Relaxed structures from a DFT study of a Si dangling bond (backed by three Si) near the interface of Hf0.5Zr0.5O2/SiO2 on Si(001)

They can include metastable forms and reference structures, such as a clean host or a free molecule. Learned potentials proposed many of the starting structures, and made any amorphous part.

A periodic cell (H3Hf17O130Si122Zr16, charge -1), relaxed in r2SCAN:
288
Lattice="10.8885 0 0 0 10.8885 0 1.0861 -0.355 38.0228" pbc="T T T"
O 2.854 2.734 0.121
O 8.32 8.115 0.178
Si 4.032 3.86 0.286
Si 9.461 9.274 0.262
Si 1.595 1.736 0.414
Si 2.008 7.056 0.383
Si 4.107 9.392 0.421
Si 7.206 6.974 0.497
Si 7.51 1.804 0.573
Si 9.183 3.582 0.603
Si 0.243 8.155 1.544
Si 2.829 0.057 1.614
Si 8.485 0.024 1.715
Si 5.673 2.787 1.654
Si 3.031 5.467 1.723
Si 5.637 8.198 1.743
Si 8.313 5.39 1.798
Si 0.106 2.769 1.851
Si 4.271 1.384 2.98
Si 9.787 6.8 3.003
Si 1.532 9.537 3.002
Si 1.562 4.162 3.075
Si 4.347 6.808 3.132
Si 7.036 9.576 3.05
Si 9.787 1.3 3.195
Si 6.929 4.109 3.161
Si 5.63 0.03 4.386
Si 2.93 2.744 4.385
Si 8.351 2.71 4.445
Si 0.217 5.495 4.447
Si 2.915 8.194 4.39
Si 8.406 8.172 4.377
Si 5.649 5.472 4.541
Si 0.259 10.844 4.499
Si 1.609 1.378 5.799
Si 6.981 1.365 5.787
Si 4.254 4.087 5.812
Si 9.735 4.096 5.784
Si 7.06 6.842 5.816
Si 1.571 6.851 5.79
Si 4.286 9.547 5.771
Si 9.737 9.505 5.805
Si 8.36 0.002 7.124
Si 0.215 2.734 7.145
Si 5.639 2.732 7.147
Si 2.913 5.48 7.147
Si 2.954 0.023 7.172
Si 8.395 5.455 7.176
Si 0.21 8.166 7.174
Si 5.663 8.196 7.151
Si 4.317 1.384 8.539
Si 9.715 1.365 8.489
Si 1.566 4.122 8.506
Si 6.999 4.084 8.509
Si 4.297 6.815 8.511
Si 1.573 9.535 8.516
Si 7.028 9.553 8.521
Si 9.747 6.817 8.551
Si 11.053 -0.015 9.845
Si 5.695 0.031 9.89
Si 8.345 2.71 9.868
Si 2.956 2.79 9.854
Si 5.651 5.444 9.878
Si 11.104 5.455 9.9
Si 2.96 8.194 9.879
Si 8.368 8.181 9.897
Si 1.565 1.38 11.089
Si 9.687 4.092 11.206
Si 1.592 6.833 11.239
Si 6.982 6.822 11.24
Si 4.359 9.548 11.232
Si 7.027 1.365 11.314
Si 4.321 4.104 11.299
Si 9.703 9.546 11.293
Si 2.983 0.113 12.435
Si 11.067 2.665 12.442
Si 2.982 5.535 12.626
Si 8.343 5.47 12.585
Si 11.123 8.195 12.601
Si 8.312 -0.046 12.732
Si 5.659 2.709 12.697
Si 5.698 8.206 12.664
Si 1.547 4.047 13.719
Si 1.695 9.62 13.771
Si 9.786 1.333 13.936
Si 9.732 6.836 13.942
Si 4.329 1.24 14.006
Si 7.011 4.128 14.037
Si 4.252 6.965 14.069
Si 6.928 9.541 14.213
Si 2.663 2.509 15.056
Si 10.948 5.198 15.069
Si 0.571 0.203 15.168
Si 8.738 2.988 15.193
Si 3.362 8.872 15.248
Si 5.853 5.793 15.305
Si 8.223 7.894 15.45
Si 5.16 10.491 15.539
O 1.57 1.419 15.618
O 9.857 4.101 15.695
O 7.073 6.775 15.774
H 0.848 5.826 16.154
O 3.073 3.345 16.401
O 8.198 2.22 16.538
O 11.207 10.281 16.584
O 5.118 5.43 16.724
O 2.492 8.668 16.684
O 8.907 8.129 16.95
Si 1.299 9.377 17.527
Si 2.601 3.399 17.939
O 6.497 3.598 17.927
Si 7.873 2.754 18.021
O 10.03 5.944 17.989
O 1.078 4.003 18.071
Si 5.312 4.678 18.123
Si 9.788 7.539 18.177
O 11.228 8.271 18.232
O 9.238 3.503 18.536
O 2.67 1.923 18.576
O 3.831 4.224 18.642
Si 10.516 4.528 18.624
O 1.967 10.267 18.715
O 7.468 1.554 19.005
O 5.918 5.614 19.309
Si 2.07 0.776 19.516
O 9.01 7.764 19.627
O 0.568 1.289 19.905
O 6.657 10.12 20.001
O 10.758 4.791 20.204
Si 7.532 0.588 20.273
O 9.122 0.27 20.474
Si 6.372 5.233 20.812
O 2.935 0.616 20.878
Si 10.392 1.048 21.066
O 7.83 4.605 21.096
Si 9.208 8.028 21.213
Hf 5.999 8.832 21.307
O 5.299 4.18 21.467
O 6.352 6.702 21.527
O 10.388 8.99 21.57
O 7.078 1.251 21.671
O 3.273 5.78 21.702
Zr 9.743 4.502 21.802
O 10.036 2.435 21.907
O 4.149 8.264 21.947
O 7.863 8.609 22.037
O 9.355 6.636 22.096
O 2.857 3.169 22.19
Si 3.904 4.383 22.223
O 1.552 7.695 22.19
O 11.047 0.31 22.361
Si 3.024 7.2 22.414
O 5.418 10.294 22.596
Hf 3.147 1.065 22.778
Zr 0.689 9.249 23.14
O 11.313 4.819 23.168
Zr 7.594 6.657 23.347
O 2.584 9.996 23.305
Hf 6.587 0.877 23.554
O 4.895 1.957 23.598
O 1.605 1.837 23.767
O 3.853 4.605 23.887
O 6.469 5.031 23.854
Hf 10.441 1.572 23.963
O 8.419 1.988 24.031
O 8.868 4.892 23.96
O 3.343 7.208 24.089
O 5.883 7.627 24.098
Hf 1.857 3.845 24.202
Zr 4.443 9.215 24.151
O 11.48 7.851 24.717
Zr 10.437 6.04 24.77
O 8.729 7.477 24.828
O 10.628 10.656 24.783
O 6.258 10.168 24.914
Hf 5.042 5.944 25.024
O 3.723 0.338 25.117
Zr 7.527 3.635 25.057
O 10.994 3.095 25.292
O 1.399 5.488 25.503
O 6.582 1.697 25.571
Zr 4.541 2.224 25.768
O 2.703 3.035 25.949
O 5.594 4.044 25.975
Hf 2.154 7.331 26.058
O 3.713 8.773 26.079
O 6.711 6.288 26.365
O 3.772 6.052 26.562
O 8.632 9.759 26.579
O 9.788 6.006 26.656
Zr 6.831 -0.237 26.796
Hf 8.307 7.593 26.83
Hf 10.536 10.455 26.829
O 1.465 0.799 26.915
O 1.271 9.134 26.926
O 8.002 3.757 26.967
Zr 3.032 10.482 26.961
O 9.937 1.482 27.108
Hf 0.926 2.737 27.192
O 4.721 0.896 27.401
O 6.517 8.809 27.618
Zr 6.497 4.933 27.94
O 1.886 6.878 28.099
O 9.957 7.929 28.105
O 7.291 1.144 28.237
O 10.395 3.933 28.259
O 2.239 3.767 28.387
Hf 8.883 2.517 28.456
O 4.899 3.662 28.492
Zr 3.353 5.477 28.553
O 8.024 6.182 28.607
Hf 9.956 5.87 28.82
O 5.209 6.412 28.918
O 10.606 10.344 28.927
O 2.774 9.706 28.953
Zr 11.708 8.521 29.052
Zr 5.609 1.886 29.262
O 0.902 1.873 29.428
O 7.292 3.473 29.47
Hf 5.774 8.338 29.454
O 5.413 10.475 29.717
O 3.725 1.502 29.953
O 11.069 6.934 30.2
O 9.248 1.883 30.35
Hf 2.347 2.959 30.275
O 2.903 5.095 30.449
O 7.378 8.203 30.453
Hf 3.61 10.364 30.592
Zr 10.88 0.494 30.665
O 9.54 4.682 30.802
O 4.417 8.475 30.97
O 0.897 9.367 30.977
O 5.83 2.522 31.323
Zr 7.911 3.257 31.486
O 1.969 0.866 31.678
O 1.037 3.685 31.719
Si 10.567 4.511 32.028
Si 7.706 8.417 32.019
O 3.484 3.362 32.155
O 7.072 4.969 32.15
Hf 11.159 7.868 32.227
O 2.391 7.219 32.335
O 9.168 7.86 32.285
O 9.874 0.124 32.387
O 7.461 9.969 32.38
Si 4.825 2.603 32.604
Zr 2.506 5.18 32.556
O 7.783 1.715 32.721
O 11.216 5.818 32.708
O 3.211 9.842 32.772
O 6.5 7.616 32.853
Si 8.394 0.257 33.017
O 4.274 1.115 32.982
O 4.731 5.96 33.041
Hf 4.055 7.961 33.034
Si 2.756 0.482 33.072
O 9.752 3.602 33.138
Si 6.378 5.962 33.185
O 5.434 3.332 33.929
O 11.193 8.728 34.012
O 1.928 0.785 34.39
O 2.432 5.225 34.516
O 8.234 0.071 34.636
O 7.189 5.846 34.593
Si 9.978 3.446 34.801
O 3.408 7.641 34.894
O 11.505 2.889 35.134
O 8.783 2.515 35.323
O 9.257 7.476 35.319
O 3.478 2.558 35.4
O 9.638 4.921 35.355
Si 10.749 8.156 35.448
Si 1.952 1.962 35.52
Si 5.105 2.817 35.462
Si 2.441 6.483 35.538
Si 7.8 1.256 35.649
O 6.189 1.589 35.607
Si 8.488 6.069 35.56
O 11.819 7 35.817
O 5.434 3.828 36.697
O 10.802 9.244 36.681
O 1.864 1.278 36.983
O 2.874 5.911 36.993
O 8.156 0.801 37.144
O 7.871 6.001 37.058
H 5.84 9.607 37.229
H 10.746 3.642 37.289
O 4.111 7.902 37.959

A periodic cell (H3Hf17O130Si122Zr16, net moment 1 μB), relaxed in r2SCAN:
288
Lattice="10.8885 0 0 0 10.8885 0 1.0861 -0.355 38.0228" pbc="T T T"
O 2.854 2.74 0.137
O 8.318 8.123 0.193
Si 4.033 3.866 0.282
Si 9.462 9.279 0.258
Si 1.593 1.741 0.412
Si 2.008 7.06 0.377
Si 4.107 9.399 0.416
Si 7.205 6.978 0.494
Si 7.513 1.809 0.566
Si 9.186 3.589 0.598
Si 0.244 8.159 1.539
Si 2.829 0.063 1.611
Si 5.676 2.793 1.649
Si 8.487 0.031 1.711
Si 3.032 5.473 1.72
Si 5.636 8.204 1.74
Si 0.104 2.774 1.849
Si 8.314 5.394 1.795
Si 4.273 1.39 2.974
Si 9.788 6.806 2.996
Si 1.532 9.542 2.997
Si 7.037 9.583 3.044
Si 1.563 4.168 3.069
Si 4.346 6.814 3.128
Si 9.786 1.306 3.192
Si 6.929 4.114 3.157
Si 5.631 0.038 4.381
Si 2.931 2.75 4.376
Si 8.351 2.716 4.44
Si 0.217 5.501 4.44
Si 2.914 8.2 4.386
Si 8.406 8.178 4.368
Si 0.259 -0.041 4.493
Si 5.649 5.478 4.534
Si 1.609 1.383 5.789
Si 6.982 1.373 5.783
Si 4.253 4.093 5.804
Si 9.735 4.103 5.776
Si 7.061 6.848 5.806
Si 1.57 6.856 5.785
Si 9.737 9.509 5.797
Si 4.287 9.554 5.763
Si 8.361 0.007 7.116
Si 0.216 2.74 7.134
Si 5.638 2.741 7.141
Si 2.912 5.483 7.139
Si 5.663 8.202 7.14
Si 2.954 0.029 7.162
Si 8.395 5.461 7.166
Si 0.207 8.171 7.167
Si 4.315 1.39 8.529
Si 9.717 1.372 8.478
Si 1.563 4.126 8.498
Si 7 4.094 8.501
Si 4.296 6.821 8.498
Si 9.745 6.819 8.543
Si 1.573 9.54 8.504
Si 7.027 9.558 8.51
Si 11.056 -0.01 9.833
Si 2.955 2.794 9.845
Si 5.694 0.036 9.877
Si 8.35 2.719 9.857
Si 5.65 5.457 9.867
Si 11.099 5.455 9.893
Si 2.954 8.193 9.866
Si 8.365 8.187 9.886
Si 1.557 1.392 11.082
Si 9.683 4.096 11.206
Si 1.587 6.832 11.228
Si 6.988 6.826 11.235
Si 4.354 9.551 11.213
Si 7.03 1.371 11.294
Si 4.318 4.116 11.28
Si 9.708 9.547 11.273
Si 2.962 0.097 12.416
Si 11.06 2.668 12.446
Si 2.967 5.524 12.616
Si 8.339 5.471 12.588
Si 11.108 8.184 12.588
Si 8.337 -0.022 12.704
Si 5.684 2.744 12.667
Si 5.677 8.199 12.652
Si 1.533 4.05 13.725
Si 1.66 9.619 13.761
Si 4.287 1.326 13.94
Si 9.787 1.339 13.947
Si 9.735 6.823 13.945
Si 7.016 4.132 14.049
Si 4.254 6.925 14.062
Si 7.021 9.496 14.166
Si 2.63 2.527 15.082
Si 10.943 5.194 15.088
Si 0.559 0.196 15.186
Si 8.731 2.981 15.212
Si 3.267 8.771 15.229
Si 5.075 10.376 15.172
Si 5.851 5.779 15.331
Si 8.248 7.856 15.475
O 1.573 1.401 15.626
O 9.85 4.096 15.7
O 7.06 6.782 15.783
H 0.849 5.825 16.165
O 3.067 3.339 16.421
O 8.183 2.208 16.544
O 11.203 10.263 16.589
O 5.104 5.432 16.738
O 2.488 8.657 16.699
O 8.917 8.119 16.96
Si 1.29 9.373 17.556
O 6.488 3.595 17.909
Si 7.862 2.748 18.037
Si 2.594 3.394 17.968
O 10.032 5.933 17.987
O 1.071 3.994 18.076
Si 5.31 4.678 18.144
Si 9.789 7.523 18.205
O 11.228 8.261 18.246
O 9.232 3.495 18.529
O 2.672 1.913 18.585
Si 10.51 4.521 18.646
O 3.827 4.223 18.654
O 1.981 10.27 18.713
O 7.438 1.546 19.004
O 5.927 5.612 19.315
Si 2.072 0.772 19.544
O 9.001 7.757 19.633
O 11.455 1.274 19.912
O 6.646 10.114 20.001
O 10.753 4.788 20.215
Si 7.523 0.58 20.283
O 9.118 0.276 20.451
Si 6.382 5.237 20.827
O 2.941 0.605 20.893
Si 10.382 1.044 21.073
O 7.837 4.597 21.086
Si 9.211 8.031 21.224
Hf 6 8.838 21.337
O 5.304 4.185 21.47
O 6.37 6.71 21.527
O 10.405 8.984 21.546
O 7.081 1.242 21.68
O 3.277 5.777 21.704
Zr 9.741 4.499 21.828
O 10.032 2.436 21.903
O 4.148 8.261 21.932
O 7.875 8.625 22.048
O 9.352 6.637 22.099
O 2.871 3.162 22.194
Si 3.91 4.383 22.231
O 1.554 7.691 22.191
O 11.02 0.301 22.369
Si 3.027 7.198 22.415
O 5.402 10.308 22.608
Hf 3.162 1.063 22.804
Zr 0.688 9.242 23.142
O 11.318 4.817 23.171
O 2.578 9.991 23.308
Zr 7.601 6.67 23.366
Hf 6.59 0.879 23.573
O 4.906 1.969 23.613
O 1.603 1.832 23.762
O 3.855 4.61 23.891
O 6.475 5.04 23.852
Hf 10.441 1.566 23.977
O 8.421 1.992 24.032
O 8.873 4.895 23.96
O 3.349 7.213 24.089
O 5.885 7.639 24.091
Hf 1.861 3.842 24.209
Zr 4.438 9.221 24.165
O 11.486 7.847 24.719
Zr 10.444 6.037 24.784
O 8.741 7.482 24.838
O 10.631 10.651 24.791
O 6.26 10.17 24.921
Hf 5.046 5.949 25.025
O 3.723 0.342 25.108
Zr 7.527 3.638 25.062
O 10.998 3.095 25.295
O 1.407 5.486 25.508
O 6.59 1.698 25.582
Zr 4.548 2.228 25.786
O 2.706 3.031 25.95
O 5.597 4.048 25.969
Hf 2.158 7.33 26.065
O 3.716 8.775 26.085
O 6.718 6.287 26.36
O 3.779 6.055 26.564
O 8.632 9.759 26.587
O 9.794 6.004 26.664
Zr 6.829 -0.241 26.809
Hf 8.31 7.596 26.842
Hf 10.535 10.453 26.839
O 1.465 0.798 26.916
O 1.272 9.132 26.929
O 8.005 3.758 26.969
Zr 3.03 10.483 26.967
O 9.938 1.483 27.109
Hf 0.927 2.736 27.2
O 4.724 0.886 27.402
O 6.522 8.8 27.623
Zr 6.5 4.934 27.942
O 1.89 6.877 28.103
O 9.96 7.928 28.112
O 7.294 1.142 28.244
O 10.397 3.932 28.265
O 2.244 3.763 28.39
Hf 8.884 2.516 28.46
O 4.905 3.65 28.478
Zr 3.354 5.475 28.556
O 8.025 6.183 28.609
Hf 9.957 5.869 28.829
O 5.213 6.404 28.92
O 10.609 10.343 28.933
O 2.774 9.708 28.954
Zr 11.711 8.521 29.058
Zr 5.613 1.884 29.268
O 0.904 1.872 29.429
O 7.294 3.474 29.473
Hf 5.777 8.332 29.46
O 5.415 10.469 29.717
O 3.729 1.5 29.956
O 11.074 6.933 30.205
Hf 2.348 2.956 30.28
O 9.25 1.884 30.354
O 2.91 5.091 30.451
O 7.382 8.199 30.458
Hf 3.614 10.361 30.594
Zr 10.882 0.494 30.67
O 9.541 4.684 30.806
O 4.417 8.471 30.972
O 0.901 9.367 30.98
O 5.833 2.523 31.326
Zr 7.913 3.258 31.49
O 1.971 0.868 31.681
O 1.038 3.687 31.721
Si 10.569 4.513 32.031
Si 7.708 8.418 32.024
O 3.485 3.361 32.16
O 7.074 4.969 32.155
Hf 11.161 7.868 32.229
O 2.393 7.219 32.339
O 9.17 7.862 32.293
O 9.876 0.124 32.391
O 7.461 9.97 32.382
Si 4.827 2.603 32.606
Zr 2.508 5.18 32.557
O 7.785 1.717 32.727
O 11.217 5.819 32.713
O 3.215 9.843 32.773
O 6.501 7.617 32.858
Si 8.395 0.258 33.018
O 4.277 1.116 32.99
O 4.732 5.96 33.046
Hf 4.058 7.961 33.036
Si 2.759 0.482 33.074
O 9.754 3.603 33.141
Si 6.379 5.963 33.188
O 5.436 3.334 33.932
O 11.2 8.728 34.016
O 1.932 0.785 34.394
O 2.431 5.223 34.52
O 8.235 0.07 34.639
O 7.19 5.847 34.597
Si 9.979 3.447 34.801
O 3.41 7.641 34.899
O 11.505 2.89 35.141
O 8.786 2.517 35.331
O 9.26 7.477 35.328
O 3.48 2.559 35.41
O 9.639 4.921 35.361
Si 10.754 8.156 35.449
Si 1.954 1.964 35.519
Si 5.107 2.818 35.461
Si 2.442 6.483 35.536
Si 7.802 1.257 35.647
O 6.191 1.591 35.615
Si 8.49 6.07 35.559
O 11.823 7.002 35.831
O 5.434 3.83 36.699
O 10.802 9.247 36.683
O 1.863 1.281 36.987
O 2.878 5.91 36.995
O 8.156 0.801 37.146
O 7.873 6.003 37.06
H 5.842 9.615 37.228
H 10.759 3.656 37.292
O 4.11 7.909 37.963

A periodic cell (H3Hf17O130Si122Zr16, charge +1), relaxed in r2SCAN:
288
Lattice="10.8885 0 0 0 10.8885 0 1.0861 -0.355 38.0228" pbc="T T T"
O 2.846 2.752 0.158
O 8.309 8.137 0.212
Si 4.028 3.874 0.276
Si 9.458 9.287 0.251
Si 1.584 1.75 0.407
Si 2.004 7.066 0.368
Si 4.102 9.41 0.409
Si 7.198 6.986 0.489
Si 7.509 1.818 0.556
Si 9.181 3.6 0.592
Si 0.239 8.165 1.534
Si 2.822 0.072 1.608
Si 5.672 2.801 1.645
Si 8.484 0.042 1.707
Si 3.028 5.483 1.718
Si 5.629 8.215 1.738
Si 0.095 2.785 1.849
Si 8.307 5.402 1.793
Si 4.266 1.399 2.966
Si 9.781 6.815 2.989
Si 1.524 9.551 2.99
Si 7.031 9.598 3.037
Si 1.557 4.179 3.062
Si 4.336 6.827 3.124
Si 9.777 1.317 3.189
Si 6.921 4.124 3.153
Si 5.623 0.052 4.379
Si 8.342 2.728 4.438
Si 2.924 2.759 4.37
Si 0.208 5.511 4.436
Si 2.903 8.211 4.384
Si 8.398 8.188 4.361
Si 0.251 -0.031 4.487
Si 5.639 5.488 4.53
Si 1.6 1.393 5.78
Si 6.97 1.392 5.782
Si 4.241 4.104 5.798
Si 9.728 4.112 5.77
Si 1.557 6.867 5.781
Si 7.051 6.859 5.797
Si 9.725 9.522 5.788
Si 4.28 9.565 5.755
Si 8.347 0.019 7.106
Si 0.208 2.748 7.129
Si 5.628 2.765 7.149
Si 2.898 5.491 7.133
Si 5.654 8.211 7.134
Si 2.946 0.039 7.152
Si 8.385 5.473 7.16
Si 11.077 8.183 7.166
Si 4.305 1.398 8.52
Si 9.705 1.378 8.464
Si 1.555 4.132 8.493
Si 6.999 4.119 8.51
Si 4.288 6.825 8.487
Si 9.732 6.821 8.541
Si 1.567 9.548 8.491
Si 7.02 9.566 8.499
Si 11.045 -0.004 9.812
Si 2.948 2.8 9.838
Si 5.688 0.044 9.867
Si 8.347 2.729 9.855
Si 5.642 5.492 9.887
Si 11.085 5.457 9.892
Si 2.938 8.189 9.852
Si 8.351 8.201 9.889
Si 1.515 1.42 11.06
Si 9.653 4.124 11.21
Si 1.573 6.833 11.221
Si 4.315 9.576 11.183
Si 7.021 1.38 11.282
Si 4.314 4.12 11.271
Si 6.974 6.874 11.267
Si 9.714 9.549 11.255
Si 2.899 0.101 12.376
Si 11.039 2.687 12.451
Si 2.951 5.511 12.601
Si 8.31 5.482 12.611
Si 11.093 8.177 12.586
Si 8.356 -0.005 12.674
Si 5.688 2.757 12.659
Si 5.605 8.278 12.718
Si 1.555 4.021 13.727
Si 1.659 9.595 13.751
Si 4.287 1.297 13.873
Si 9.804 1.322 13.946
Si 9.759 6.786 13.95
Si 7.025 4.109 14.072
Si 4.243 6.866 14.071
Si 7.156 9.495 14.195
Si 5.06 10.217 14.85
Si 2.639 2.488 15.096
Si 10.971 5.157 15.103
Si 0.564 0.162 15.197
Si 8.745 2.947 15.231
Si 3.229 8.683 15.218
Si 5.858 5.753 15.35
Si 8.295 7.802 15.502
O 1.571 1.376 15.621
O 9.862 4.072 15.694
O 7.047 6.793 15.765
H 0.866 5.807 16.176
O 3.09 3.298 16.42
O 8.2 2.17 16.555
O 11.207 10.234 16.595
O 2.51 8.671 16.704
O 5.104 5.432 16.751
O 8.943 8.077 16.976
Si 1.298 9.361 17.58
O 6.519 3.601 17.864
Si 7.876 2.731 18.049
Si 2.615 3.361 17.979
O 10.058 5.898 17.987
O 1.093 3.966 18.067
Si 5.332 4.662 18.154
Si 9.816 7.483 18.23
O 11.256 8.222 18.241
O 9.257 3.465 18.522
O 2.69 1.876 18.578
O 3.852 4.189 18.649
Si 10.534 4.488 18.664
O 1.984 10.256 18.728
O 7.413 1.549 19.017
O 5.948 5.591 19.319
Si 2.088 0.758 19.57
O 9.022 7.729 19.639
O 0.586 1.273 19.925
O 6.657 10.102 20.003
O 10.779 4.761 20.223
Si 7.53 0.569 20.292
O 9.133 0.283 20.42
Si 6.403 5.229 20.84
O 2.962 0.591 20.905
Si 10.387 1.041 21.078
O 7.858 4.585 21.078
Si 9.229 8.023 21.234
Hf 6.012 8.836 21.357
O 5.32 4.179 21.474
O 6.393 6.707 21.524
O 10.429 8.976 21.525
O 7.105 1.222 21.693
O 3.292 5.767 21.703
Zr 9.756 4.491 21.847
O 10.038 2.431 21.904
O 4.159 8.252 21.918
O 9.369 6.63 22.105
O 7.897 8.623 22.052
O 2.892 3.15 22.197
Si 3.925 4.375 22.239
O 1.567 7.681 22.189
O 11.009 0.289 22.374
Si 3.04 7.191 22.413
O 5.404 10.31 22.616
Hf 3.183 1.056 22.826
Zr 0.699 9.232 23.143
O 11.334 4.811 23.174
O 2.585 9.981 23.309
Zr 7.617 6.671 23.377
Hf 6.603 0.872 23.59
O 4.925 1.971 23.624
O 1.61 1.824 23.759
O 6.489 5.042 23.85
O 3.866 4.606 23.896
Hf 10.45 1.555 23.988
O 8.431 1.988 24.038
O 8.887 4.888 23.96
O 3.364 7.21 24.086
O 5.897 7.642 24.082
Hf 1.873 3.834 24.216
Zr 4.444 9.218 24.174
O 11.499 7.838 24.717
Zr 10.457 6.029 24.794
O 8.757 7.479 24.843
O 10.642 10.641 24.795
O 6.266 10.165 24.931
Hf 5.057 5.948 25.025
O 3.729 0.342 25.102
Zr 7.537 3.634 25.066
O 11.009 3.092 25.297
O 1.421 5.48 25.512
O 6.603 1.692 25.594
Zr 4.562 2.228 25.8
O 2.717 3.023 25.953
O 5.609 4.047 25.965
Hf 2.169 7.325 26.068
O 3.725 8.773 26.088
O 6.729 6.284 26.357
O 3.791 6.053 26.565
O 8.639 9.754 26.591
O 9.805 5.997 26.669
Zr 6.835 -0.249 26.821
Hf 8.319 7.592 26.849
Hf 10.541 10.448 26.844
O 1.471 0.794 26.918
O 1.279 9.126 26.93
O 8.014 3.754 26.971
Zr 3.034 10.48 26.97
O 9.944 1.478 27.109
Hf 0.933 2.731 27.205
O 4.73 0.874 27.405
O 6.531 8.789 27.628
Zr 6.507 4.93 27.941
O 1.9 6.871 28.105
O 9.969 7.923 28.116
O 7.302 1.134 28.252
O 10.404 3.927 28.271
O 2.252 3.756 28.393
Hf 8.89 2.511 28.463
O 4.913 3.636 28.465
Zr 3.361 5.468 28.556
O 8.032 6.179 28.61
Hf 9.963 5.863 28.834
O 5.22 6.394 28.923
O 10.615 10.338 28.936
O 2.779 9.705 28.952
Zr 0.831 8.516 29.059
Zr 5.62 1.878 29.271
O 0.909 1.866 29.431
O 7.298 3.47 29.474
Hf 5.783 8.323 29.464
O 5.419 10.46 29.718
O 3.736 1.495 29.961
O 11.081 6.93 30.21
Hf 2.352 2.949 30.283
O 9.255 1.883 30.359
O 2.918 5.086 30.453
O 7.387 8.194 30.462
Hf 3.618 10.356 30.593
Zr 10.886 0.49 30.672
O 9.544 4.684 30.808
O 4.42 8.465 30.974
O 0.911 9.365 30.982
O 5.837 2.521 31.328
Zr 7.916 3.255 31.489
O 1.976 0.868 31.685
O 1.042 3.688 31.722
Si 10.573 4.513 32.032
Si 7.712 8.416 32.027
O 3.486 3.357 32.165
O 7.078 4.966 32.159
Hf 11.164 7.866 32.225
O 2.396 7.218 32.342
O 9.173 7.862 32.301
O 9.88 0.119 32.395
O 7.462 9.968 32.386
Si 4.83 2.602 32.606
Zr 2.512 5.18 32.554
O 7.789 1.718 32.735
O 11.22 5.818 32.718
O 3.222 9.843 32.777
O 6.503 7.615 32.861
Si 8.398 0.256 33.018
O 4.282 1.118 33.002
O 4.733 5.957 33.049
Hf 4.062 7.96 33.034
Si 2.765 0.481 33.076
O 9.757 3.604 33.145
Si 6.38 5.962 33.187
O 5.437 3.336 33.934
O 11.208 8.725 34.018
O 1.936 0.786 34.397
O 2.428 5.22 34.522
O 8.237 0.069 34.642
O 7.191 5.847 34.601
Si 9.981 3.449 34.8
O 3.414 7.641 34.903
O 11.505 2.892 35.149
O 8.79 2.519 35.341
O 9.263 7.478 35.338
O 3.481 2.56 35.424
O 9.64 4.92 35.37
Si 10.758 8.155 35.446
Si 1.953 1.967 35.515
Si 5.107 2.82 35.457
Si 2.443 6.484 35.53
Si 7.802 1.259 35.641
O 6.192 1.596 35.623
Si 8.492 6.07 35.555
O 11.827 7.007 35.847
O 5.431 3.833 36.701
O 10.799 9.251 36.683
O 1.858 1.287 36.99
O 2.881 5.91 36.995
O 8.151 0.802 37.147
O 7.872 6.008 37.062
H 5.838 9.628 37.224
H 10.765 3.677 37.294
O 4.103 7.92 37.968
